Relaxed structures from a DFT study of GaMe3 adsorbed on diamond(100)-(2×1), with one H on each dimer atom

They can include metastable forms and reference structures, such as a clean host or a free molecule. Learned potentials proposed many of the starting structures, and made any amorphous part.

A slab (C131GaH41), relaxed in r2SCAN+rVV10 with the first 64 atoms held:
173
Lattice="10.0616 0 0 0 10.0616 0 0 0 29" pbc="T T F"
H 0 0.053 5.001
H 2.515 0.054 5
H 5.031 0.055 5
H 7.546 0.054 5
H 0 2.539 5.028
H 2.516 2.54 5.028
H 5.031 2.541 5.029
H 7.546 2.54 5.028
H 0 5.085 5
H 2.516 5.085 5
H 5.031 5.085 5.001
H 7.546 5.085 5
H 0 7.57 5.028
H 2.517 7.57 5.029
H 5.031 7.57 5.028
H 7.545 7.57 5.029
C 0 0.473 6.012
C 2.515 0.473 6.011
C 5.031 0.474 6.012
C 7.546 0.473 6.011
C 0 2.096 6.029
C 2.515 2.097 6.029
C 5.031 2.097 6.03
C 7.546 2.097 6.029
C 0 5.504 6.012
C 2.515 5.504 6.012
C 5.031 5.504 6.012
C 7.546 5.504 6.012
C 0 7.127 6.03
C 2.516 7.127 6.03
C 5.031 7.127 6.029
C 7.546 7.127 6.03
C 1.258 0.11 6.818
C 3.773 0.11 6.818
C 6.288 0.11 6.818
C 8.804 0.11 6.818
C 1.258 2.446 6.843
C 3.773 2.446 6.844
C 6.289 2.446 6.844
C 8.804 2.446 6.843
C 1.258 5.141 6.818
C 3.773 5.141 6.819
C 6.288 5.141 6.819
C 8.804 5.141 6.818
C 1.258 7.477 6.843
C 3.774 7.477 6.843
C 6.288 7.477 6.843
C 8.804 7.477 6.843
C 1.258 3.808 7.638
C 3.773 3.808 7.638
C 6.289 3.808 7.638
C 8.804 3.808 7.638
C 1.258 8.839 7.638
C 3.773 8.839 7.638
C 6.288 8.839 7.638
C 8.804 8.839 7.638
C 1.258 1.258 7.823
C 3.773 1.258 7.823
C 6.288 1.258 7.823
C 8.804 1.258 7.823
C 1.258 6.289 7.823
C 3.773 6.289 7.824
C 6.288 6.289 7.824
C 8.804 6.289 7.823
C 0 3.809 8.563
C 2.515 3.809 8.563
C 5.031 3.809 8.563
C 7.546 3.809 8.563
C 0 8.839 8.563
C 2.515 8.839 8.563
C 5.031 8.839 8.563
C 7.546 8.839 8.563
C 0 1.261 8.675
C 2.515 1.261 8.675
C 5.031 1.261 8.675
C 7.546 1.261 8.675
C 0 6.292 8.675
C 2.515 6.292 8.675
C 5.031 6.292 8.675
C 7.546 6.292 8.675
C 0 2.556 9.456
C 2.515 2.556 9.456
C 5.031 2.556 9.456
C 7.547 2.556 9.456
C 0 7.587 9.457
C 2.515 7.587 9.457
C 5.031 7.587 9.457
C 7.546 7.587 9.457
C 0 0.008 9.568
C 2.515 0.008 9.568
C 5.031 0.008 9.568
C 7.546 0.008 9.568
C 0 5.039 9.569
C 2.515 5.039 9.569
C 5.031 5.039 9.569
C 7.546 5.039 9.569
C 1.257 2.558 10.308
C 3.773 2.558 10.307
C 6.288 2.558 10.307
C 8.804 2.558 10.308
C 1.258 7.589 10.309
C 3.773 7.589 10.308
C 6.289 7.589 10.308
C 8.804 7.589 10.309
C 1.258 0.009 10.494
C 3.773 0.008 10.493
C 6.288 0.008 10.493
C 8.804 0.009 10.494
C 1.258 5.04 10.495
C 3.773 5.04 10.494
C 6.289 5.04 10.494
C 8.804 5.04 10.495
C 1.257 1.371 11.288
C 3.772 1.37 11.287
C 6.289 1.37 11.287
C 8.804 1.371 11.288
C 1.258 3.707 11.313
C 3.772 3.706 11.312
C 6.29 3.706 11.312
C 8.804 3.707 11.313
C 1.258 6.402 11.29
C 3.773 6.402 11.289
C 6.288 6.402 11.289
C 8.804 6.402 11.29
C 1.258 8.738 11.313
C 3.773 8.738 11.313
C 6.289 8.738 11.313
C 8.804 8.738 11.313
C 0 1.721 12.103
C 2.515 1.72 12.101
C 5.031 1.719 12.101
C 7.547 1.72 12.101
C 0 3.343 12.12
C 2.515 3.342 12.119
C 5.031 3.343 12.116
C 7.546 3.343 12.119
C 0 6.753 12.103
C 2.516 6.753 12.103
C 5.031 6.752 12.103
C 7.546 6.753 12.103
C 0 8.376 12.12
C 2.515 8.376 12.12
C 5.031 8.375 12.12
C 7.546 8.376 12.12
H 0 1.28 13.105
H 2.513 1.277 13.1
H 5.032 1.269 13.101
H 7.549 1.277 13.1
H 0 3.762 13.132
H 2.517 3.762 13.131
H 5.032 3.782 13.122
H 7.545 3.763 13.13
H 0 6.312 13.105
H 2.516 6.312 13.106
H 5.03 6.314 13.105
H 7.546 6.312 13.106
H 0 8.795 13.131
H 2.515 8.795 13.132
H 5.031 8.794 13.132
H 7.546 8.795 13.131
H 7.492 2.423 15.247
H 4.04 5.214 15.165
H 5.814 5.253 15.225
H 3.373 0.824 15.314
H 6.616 0.879 15.318
H 2.441 2.337 15.281
Ga 4.963 2.842 15.604
C 3.288 1.826 15.74
C 6.674 1.888 15.73
C 4.921 4.805 15.664
H 4.877 5.124 16.711
H 3.059 1.705 16.804
H 6.929 1.791 16.791

A slab (C131GaH41), relaxed in r2SCAN+rVV10 with the first 64 atoms held:
173
Lattice="10.0616 0 0 0 10.0616 0 0 0 29" pbc="T T F"
H 0 0.053 5.001
H 2.515 0.054 5
H 5.031 0.055 5
H 7.546 0.054 5
H 0 2.539 5.028
H 2.516 2.54 5.028
H 5.031 2.541 5.029
H 7.546 2.54 5.028
H 0 5.085 5
H 2.516 5.085 5
H 5.031 5.085 5.001
H 7.546 5.085 5
H 0 7.57 5.028
H 2.517 7.57 5.029
H 5.031 7.57 5.028
H 7.545 7.57 5.029
C 0 0.473 6.012
C 2.515 0.473 6.011
C 5.031 0.474 6.012
C 7.546 0.473 6.011
C 0 2.096 6.029
C 2.515 2.097 6.029
C 5.031 2.097 6.03
C 7.546 2.097 6.029
C 0 5.504 6.012
C 2.515 5.504 6.012
C 5.031 5.504 6.012
C 7.546 5.504 6.012
C 0 7.127 6.03
C 2.516 7.127 6.03
C 5.031 7.127 6.029
C 7.546 7.127 6.03
C 1.258 0.11 6.818
C 3.773 0.11 6.818
C 6.288 0.11 6.818
C 8.804 0.11 6.818
C 1.258 2.446 6.843
C 3.773 2.446 6.844
C 6.289 2.446 6.844
C 8.804 2.446 6.843
C 1.258 5.141 6.818
C 3.773 5.141 6.819
C 6.288 5.141 6.819
C 8.804 5.141 6.818
C 1.258 7.477 6.843
C 3.774 7.477 6.843
C 6.288 7.477 6.843
C 8.804 7.477 6.843
C 1.258 3.808 7.638
C 3.773 3.808 7.638
C 6.289 3.808 7.638
C 8.804 3.808 7.638
C 1.258 8.839 7.638
C 3.773 8.839 7.638
C 6.288 8.839 7.638
C 8.804 8.839 7.638
C 1.258 1.258 7.823
C 3.773 1.258 7.823
C 6.288 1.258 7.823
C 8.804 1.258 7.823
C 1.258 6.289 7.823
C 3.773 6.289 7.824
C 6.288 6.289 7.824
C 8.804 6.289 7.823
C 0 3.809 8.563
C 2.515 3.809 8.563
C 5.031 3.809 8.563
C 7.546 3.809 8.563
C 0 8.839 8.563
C 2.515 8.839 8.563
C 5.031 8.839 8.563
C 7.546 8.839 8.563
C 0 1.261 8.674
C 2.515 1.261 8.675
C 5.03 1.261 8.675
C 7.546 1.261 8.675
C 0 6.292 8.675
C 2.515 6.292 8.675
C 5.031 6.292 8.675
C 7.546 6.292 8.675
C 0 2.556 9.456
C 2.515 2.556 9.457
C 5.031 2.556 9.456
C 7.546 2.556 9.456
C 0 7.587 9.457
C 2.515 7.587 9.457
C 5.031 7.587 9.457
C 7.546 7.587 9.457
C 0 0.008 9.568
C 2.515 0.008 9.569
C 5.031 0.008 9.568
C 7.546 0.008 9.568
C 0 5.039 9.569
C 2.515 5.039 9.569
C 5.031 5.039 9.569
C 7.546 5.039 9.569
C 1.257 2.558 10.308
C 3.773 2.558 10.308
C 6.288 2.558 10.307
C 8.804 2.558 10.307
C 1.258 7.589 10.309
C 3.773 7.589 10.309
C 6.288 7.589 10.309
C 8.804 7.589 10.308
C 1.258 0.009 10.494
C 3.773 0.009 10.494
C 6.288 0.008 10.493
C 8.804 0.009 10.493
C 1.258 5.04 10.494
C 3.773 5.04 10.494
C 6.289 5.04 10.494
C 8.804 5.04 10.494
C 1.257 1.371 11.288
C 3.772 1.371 11.289
C 6.289 1.371 11.287
C 8.804 1.371 11.287
C 1.257 3.706 11.313
C 3.772 3.707 11.313
C 6.289 3.707 11.312
C 8.804 3.706 11.312
C 1.258 6.402 11.29
C 3.773 6.402 11.29
C 6.289 6.402 11.29
C 8.804 6.402 11.289
C 1.258 8.738 11.313
C 3.773 8.738 11.314
C 6.289 8.738 11.313
C 8.804 8.738 11.313
C -0.001 1.721 12.102
C 2.515 1.721 12.101
C 5.031 1.72 12.101
C 7.547 1.72 12.1
C 0 3.344 12.12
C 2.515 3.343 12.12
C 5.032 3.344 12.117
C 7.546 3.343 12.118
C 0 6.752 12.103
C 2.515 6.752 12.103
C 5.031 6.752 12.103
C 7.547 6.752 12.103
C 0 8.375 12.12
C 2.515 8.375 12.12
C 5.031 8.375 12.12
C 7.546 8.375 12.12
H 2.512 1.277 13.102
H 5.029 1.274 13.102
H 7.548 1.276 13.099
H 10.061 1.28 13.104
H 0 3.763 13.131
H 2.514 3.761 13.131
H 5.027 3.776 13.126
H 7.548 3.765 13.128
H 2.515 6.311 13.105
H 5.029 6.312 13.105
H 7.549 6.312 13.105
H 10.06 6.312 13.105
H -0.001 8.794 13.131
H 2.515 8.794 13.132
H 5.031 8.794 13.132
H 7.547 8.795 13.132
H 6.344 5.375 14.999
H 6.302 0.446 15.133
H 3.417 2.201 15.075
H 7.852 4.544 15.431
H 7.825 1.302 15.457
H 3.437 3.925 15.494
Ga 5.823 2.937 15.625
C 6.774 1.222 15.74
C 3.862 2.949 15.734
C 6.793 4.643 15.674
H 6.718 5.059 16.684
H 6.735 0.88 16.779
H 3.562 2.696 16.755

A slab (C131GaH41), relaxed in r2SCAN+rVV10 with the first 64 atoms held:
173
Lattice="10.0616 0 0 0 10.0616 0 0 0 29" pbc="T T F"
H 0 0.053 5.001
H 2.515 0.054 5
H 5.031 0.055 5
H 7.546 0.054 5
H 0 2.539 5.028
H 2.516 2.54 5.028
H 5.031 2.541 5.029
H 7.546 2.54 5.028
H 0 5.085 5
H 2.516 5.085 5
H 5.031 5.085 5.001
H 7.546 5.085 5
H 0 7.57 5.028
H 2.517 7.57 5.029
H 5.031 7.57 5.028
H 7.545 7.57 5.029
C 0 0.473 6.012
C 2.515 0.473 6.011
C 5.031 0.474 6.012
C 7.546 0.473 6.011
C 0 2.096 6.029
C 2.515 2.097 6.029
C 5.031 2.097 6.03
C 7.546 2.097 6.029
C 0 5.504 6.012
C 2.515 5.504 6.012
C 5.031 5.504 6.012
C 7.546 5.504 6.012
C 0 7.127 6.03
C 2.516 7.127 6.03
C 5.031 7.127 6.029
C 7.546 7.127 6.03
C 1.258 0.11 6.818
C 3.773 0.11 6.818
C 6.288 0.11 6.818
C 8.804 0.11 6.818
C 1.258 2.446 6.843
C 3.773 2.446 6.844
C 6.289 2.446 6.844
C 8.804 2.446 6.843
C 1.258 5.141 6.818
C 3.773 5.141 6.819
C 6.288 5.141 6.819
C 8.804 5.141 6.818
C 1.258 7.477 6.843
C 3.774 7.477 6.843
C 6.288 7.477 6.843
C 8.804 7.477 6.843
C 1.258 3.808 7.638
C 3.773 3.808 7.638
C 6.289 3.808 7.638
C 8.804 3.808 7.638
C 1.258 8.839 7.638
C 3.773 8.839 7.638
C 6.288 8.839 7.638
C 8.804 8.839 7.638
C 1.258 1.258 7.823
C 3.773 1.258 7.823
C 6.288 1.258 7.823
C 8.804 1.258 7.823
C 1.258 6.289 7.823
C 3.773 6.289 7.824
C 6.288 6.289 7.824
C 8.804 6.289 7.823
C 0 3.809 8.563
C 2.515 3.809 8.563
C 5.031 3.809 8.563
C 7.546 3.809 8.563
C 0 8.839 8.563
C 2.515 8.839 8.563
C 5.031 8.839 8.563
C 7.546 8.839 8.563
C 0 1.261 8.675
C 2.515 1.261 8.675
C 5.031 1.261 8.675
C 7.546 1.261 8.675
C 0 6.292 8.675
C 2.515 6.292 8.675
C 5.031 6.292 8.675
C 7.546 6.292 8.675
C 0 2.556 9.457
C 2.515 2.556 9.456
C 5.031 2.556 9.456
C 7.546 2.556 9.456
C 0 7.587 9.457
C 2.515 7.587 9.457
C 5.031 7.587 9.457
C 7.546 7.587 9.457
C 0 0.008 9.569
C 2.515 0.008 9.569
C 5.031 0.008 9.569
C 7.546 0.008 9.568
C 0 5.039 9.569
C 2.515 5.039 9.569
C 5.031 5.039 9.569
C 7.546 5.039 9.569
C 1.258 2.558 10.308
C 3.773 2.558 10.307
C 6.289 2.558 10.307
C 8.803 2.558 10.308
C 1.258 7.589 10.309
C 3.773 7.589 10.309
C 6.289 7.589 10.308
C 8.804 7.589 10.309
C 1.258 0.009 10.494
C 3.773 0.009 10.494
C 6.289 0.009 10.494
C 8.804 0.009 10.494
C 1.258 5.04 10.494
C 3.773 5.04 10.494
C 6.289 5.04 10.494
C 8.804 5.04 10.494
C 1.257 1.371 11.289
C 3.773 1.371 11.287
C 6.289 1.371 11.287
C 8.803 1.371 11.289
C 1.257 3.707 11.313
C 3.774 3.707 11.312
C 6.289 3.706 11.312
C 8.804 3.706 11.313
C 1.258 6.402 11.29
C 3.773 6.402 11.29
C 6.289 6.402 11.289
C 8.804 6.402 11.29
C 1.258 8.738 11.314
C 3.773 8.738 11.314
C 6.289 8.738 11.313
C 8.804 8.738 11.313
C -0.001 1.721 12.102
C 2.516 1.72 12.102
C 5.031 1.72 12.1
C 7.546 1.721 12.102
C -0.001 3.344 12.12
C 2.517 3.344 12.117
C 5.031 3.343 12.118
C 7.546 3.344 12.12
C 0 6.752 12.103
C 2.515 6.752 12.103
C 5.031 6.752 12.103
C 7.546 6.752 12.103
C 0 8.375 12.12
C 2.515 8.375 12.12
C 5.031 8.376 12.121
C 7.546 8.375 12.12
H 2.514 1.275 13.102
H 5.032 1.276 13.099
H 7.545 1.28 13.105
H 10.059 1.278 13.103
H 2.512 3.776 13.126
H 5.033 3.766 13.127
H 7.546 3.763 13.131
H 10.06 3.761 13.131
H 0 6.311 13.106
H 2.514 6.311 13.106
H 5.034 6.312 13.105
H 7.545 6.312 13.106
H 0 8.794 13.132
H 2.516 8.794 13.132
H 5.031 8.795 13.132
H 7.546 8.794 13.131
H 3.898 5.401 15.029
H 3.767 0.459 15.15
H 0.923 2.267 15.069
H 5.308 1.293 15.443
H 5.394 4.535 15.435
H 0.973 3.993 15.475
Ga 3.338 2.962 15.628
C 4.261 1.232 15.742
C 1.377 3.011 15.725
C 4.339 4.651 15.689
H 1.065 2.771 16.747
H 4.283 5.052 16.706
H 4.233 0.901 16.785

A slab (C131GaH41), relaxed in r2SCAN+rVV10 with the first 64 atoms held:
173
Lattice="10.0616 0 0 0 10.0616 0 0 0 29" pbc="T T F"
H 0 0.053 5.001
H 2.515 0.054 5
H 5.031 0.055 5
H 7.546 0.054 5
H 0 2.539 5.028
H 2.516 2.54 5.028
H 5.031 2.541 5.029
H 7.546 2.54 5.028
H 0 5.085 5
H 2.516 5.085 5
H 5.031 5.085 5.001
H 7.546 5.085 5
H 0 7.57 5.028
H 2.517 7.57 5.029
H 5.031 7.57 5.028
H 7.545 7.57 5.029
C 0 0.473 6.012
C 2.515 0.473 6.011
C 5.031 0.474 6.012
C 7.546 0.473 6.011
C 0 2.096 6.029
C 2.515 2.097 6.029
C 5.031 2.097 6.03
C 7.546 2.097 6.029
C 0 5.504 6.012
C 2.515 5.504 6.012
C 5.031 5.504 6.012
C 7.546 5.504 6.012
C 0 7.127 6.03
C 2.516 7.127 6.03
C 5.031 7.127 6.029
C 7.546 7.127 6.03
C 1.258 0.11 6.818
C 3.773 0.11 6.818
C 6.288 0.11 6.818
C 8.804 0.11 6.818
C 1.258 2.446 6.843
C 3.773 2.446 6.844
C 6.289 2.446 6.844
C 8.804 2.446 6.843
C 1.258 5.141 6.818
C 3.773 5.141 6.819
C 6.288 5.141 6.819
C 8.804 5.141 6.818
C 1.258 7.477 6.843
C 3.774 7.477 6.843
C 6.288 7.477 6.843
C 8.804 7.477 6.843
C 1.258 3.808 7.638
C 3.773 3.808 7.638
C 6.289 3.808 7.638
C 8.804 3.808 7.638
C 1.258 8.839 7.638
C 3.773 8.839 7.638
C 6.288 8.839 7.638
C 8.804 8.839 7.638
C 1.258 1.258 7.823
C 3.773 1.258 7.823
C 6.288 1.258 7.823
C 8.804 1.258 7.823
C 1.258 6.289 7.823
C 3.773 6.289 7.824
C 6.288 6.289 7.824
C 8.804 6.289 7.823
C 0 3.808 8.563
C 2.515 3.808 8.563
C 5.031 3.808 8.563
C 7.546 3.809 8.563
C 0 8.839 8.563
C 2.515 8.839 8.563
C 5.031 8.84 8.563
C 7.546 8.839 8.563
C 0 1.261 8.675
C 2.515 1.261 8.675
C 5.031 1.261 8.675
C 7.546 1.261 8.675
C 0 6.292 8.675
C 2.515 6.292 8.675
C 5.031 6.292 8.675
C 7.546 6.292 8.675
C 0 2.556 9.457
C 2.515 2.556 9.457
C 5.031 2.556 9.457
C 7.546 2.556 9.457
C 0 7.587 9.457
C 2.515 7.587 9.456
C 5.031 7.587 9.457
C 7.546 7.587 9.456
C 0 0.008 9.569
C 2.515 0.008 9.569
C 5.031 0.008 9.569
C 7.546 0.008 9.569
C 0 5.039 9.569
C 2.515 5.039 9.569
C 5.031 5.039 9.569
C 7.546 5.039 9.569
C 1.258 2.558 10.308
C 3.773 2.558 10.308
C 6.289 2.558 10.308
C 8.804 2.558 10.308
C 1.258 7.589 10.308
C 3.773 7.589 10.307
C 6.289 7.589 10.307
C 8.803 7.589 10.308
C 1.258 0.009 10.494
C 3.773 0.009 10.494
C 6.288 0.009 10.494
C 8.804 0.009 10.494
C 1.258 5.04 10.494
C 3.773 5.039 10.494
C 6.289 5.039 10.494
C 8.804 5.04 10.494
C 1.258 1.371 11.289
C 3.773 1.371 11.289
C 6.288 1.371 11.289
C 8.804 1.371 11.29
C 1.258 3.707 11.314
C 3.773 3.707 11.314
C 6.288 3.707 11.313
C 8.804 3.707 11.313
C 1.257 6.402 11.289
C 3.773 6.401 11.288
C 6.289 6.402 11.287
C 8.803 6.402 11.289
C 1.257 8.738 11.313
C 3.774 8.738 11.312
C 6.289 8.738 11.313
C 8.804 8.738 11.313
C 0 1.721 12.103
C 2.515 1.721 12.102
C 5.031 1.721 12.103
C 7.546 1.721 12.103
C 0 3.344 12.12
C 2.515 3.344 12.12
C 5.031 3.344 12.12
C 7.546 3.344 12.12
C -0.001 6.752 12.102
C 2.516 6.752 12.103
C 5.031 6.75 12.1
C 7.546 6.752 12.103
C -0.001 8.375 12.12
C 2.517 8.375 12.116
C 5.031 8.373 12.118
C 7.546 8.374 12.12
H 0.001 1.28 13.105
H 2.513 1.279 13.104
H 5.032 1.281 13.105
H 7.545 1.281 13.105
H 0 3.763 13.132
H 2.516 3.763 13.132
H 5.031 3.764 13.132
H 7.545 3.763 13.131
H 2.515 6.309 13.105
H 5.033 6.306 13.098
H 7.545 6.31 13.105
H 10.059 6.31 13.104
H 2.511 8.809 13.125
H 5.033 8.796 13.129
H 7.546 8.793 13.132
H 10.06 8.793 13.131
H 3.687 0.707 15.088
H 0.977 7.376 15.088
H 3.93 5.779 15.234
H 5.258 9.978 15.335
H 5.412 6.749 15.386
H 0.892 9.108 15.465
Ga 3.333 8.267 15.622
C 1.374 8.165 15.729
C 4.221 10.018 15.673
C 4.393 6.62 15.754
H 4.227 0.307 16.711
H 4.458 6.346 16.813
H 1.087 7.92 16.756
